Relaxed surfaces of Zr32N27O9 (P3m1)

Miller indices refer to the conventional cell with roughly a = 3.2 Å, c = 92.8 Å. A slab's termination, or an adsorbate's site, needn't be the most stable one. Unless it was free, the lattice is the bulk crystal's, which may come from another functional.

A (0001) slab (27 N, 9 O and 32 Zr atoms), relaxed in r2SCAN with the first 62 atoms held:
68
Lattice="3.2269 0 0 -1.6135 2.7946 0 0 0 105.7081" pbc="T T F"
O 1.613 0.932 11.752
Zr 0 0 12.713
O 0 1.863 13.689
O 1.613 0.932 16.569
Zr 0 0 17.541
N 0 1.863 18.801
Zr 1.613 0.932 20.248
N 0 1.863 21.67
Zr 0 0 22.936
N 1.613 0.932 24.206
Zr 0 1.863 25.629
N 1.613 0.932 27.052
Zr 0 0 28.322
N 0 1.863 29.594
Zr 1.613 0.932 31.015
N 0 1.863 32.437
Zr 0 0 33.706
N 1.613 0.932 34.982
Zr 0 1.863 36.403
N 1.613 0.932 37.823
Zr 0 0 39.089
N 0 1.863 40.37
Zr 1.613 0.932 41.792
N 0 1.863 43.209
Zr 0 0 44.47
N 1.613 0.932 45.76
Zr 0 1.863 47.181
N 1.613 0.932 48.598
Zr 0 0 49.847
N 0 1.863 51.177
Zr 1.613 0.932 52.534
O 0 1.863 54.004
Zr 0 0 55.381
N 1.613 0.932 56.588
Zr 0 1.863 57.993
N 1.613 0.932 59.41
Zr 0 0 60.725
N 0 1.863 61.985
Zr 1.613 0.932 63.394
N 0 1.863 64.816
Zr 0 0 66.102
N 1.613 0.932 67.368
Zr 0 1.863 68.787
N 1.613 0.932 70.207
Zr 0 0 71.483
N 0 1.863 72.754
Zr 1.613 0.932 74.175
N 0 1.863 75.595
Zr 0 0 76.867
N 1.613 0.932 78.139
Zr 0 1.863 79.561
N 1.613 0.932 80.982
Zr 0 0 82.252
N 0 1.863 83.523
Zr 1.613 0.932 84.946
N 0 1.863 86.369
Zr 0 0 87.638
N 1.613 0.932 88.904
Zr 0 1.863 90.326
N 1.613 0.932 91.773
Zr 0 0 93.033
O 0 1.863 93.994
O 0 1.863 7.502
Zr 1.613 0.932 8.476
O 0 0 9.437
O 0 0 96.287
Zr 0 1.863 97.248
O 1.613 0.932 98.222

A (0001) slab (27 N, 9 O and 32 Zr atoms), relaxed in r2SCAN with the first 61 atoms held:
68
Lattice="3.2269 0 0 -1.6135 2.7946 0 0 0 105.1529" pbc="T T F"
N 0 1.863 12.601
Zr 0 0 13.867
N 1.613 0.932 15.137
Zr 0 1.863 16.56
N 1.613 0.932 17.983
Zr 0 0 19.253
N 0 1.863 20.525
Zr 1.613 0.932 21.946
N 0 1.863 23.368
Zr 0 0 24.637
N 1.613 0.932 25.913
Zr 0 1.863 27.334
N 1.613 0.932 28.754
Zr 0 0 30.02
N 0 1.863 31.301
Zr 1.613 0.932 32.723
N 0 1.863 34.14
Zr 0 0 35.401
N 1.613 0.932 36.691
Zr 0 1.863 38.112
N 1.613 0.932 39.529
Zr 0 0 40.779
N 0 1.863 42.108
Zr 1.613 0.932 43.465
O 0 1.863 44.935
Zr 0 0 46.312
N 1.613 0.932 47.519
Zr 0 1.863 48.924
N 1.613 0.932 50.341
Zr 0 0 51.656
N 0 1.863 52.916
Zr 1.613 0.932 54.325
N 0 1.863 55.747
Zr 0 0 57.033
N 1.613 0.932 58.299
Zr 0 1.863 59.718
N 1.613 0.932 61.138
Zr 0 0 62.414
N 0 1.863 63.685
Zr 1.613 0.932 65.106
N 0 1.863 66.526
Zr 0 0 67.798
N 1.613 0.932 69.07
Zr 0 1.863 70.492
N 1.613 0.932 71.913
Zr 0 0 73.183
N 0 1.863 74.454
Zr 1.613 0.932 75.877
N 0 1.863 77.3
Zr 0 0 78.569
N 1.613 0.932 79.836
Zr 0 1.863 81.257
N 1.613 0.932 82.705
Zr 0 0 83.964
O 0 1.863 84.925
O 0 0 87.213
Zr 0 1.863 88.175
O 1.613 0.932 89.139
O 0 1.863 91.464
Zr 1.613 0.932 92.427
O 0 0 93.391
O 1.613 0.932 7.499
Zr 0 0 8.473
N 0 1.863 9.731
Zr 1.613 0.932 11.179
O 1.613 0.932 95.733
Zr 0 0 96.695
O 0 1.863 97.669
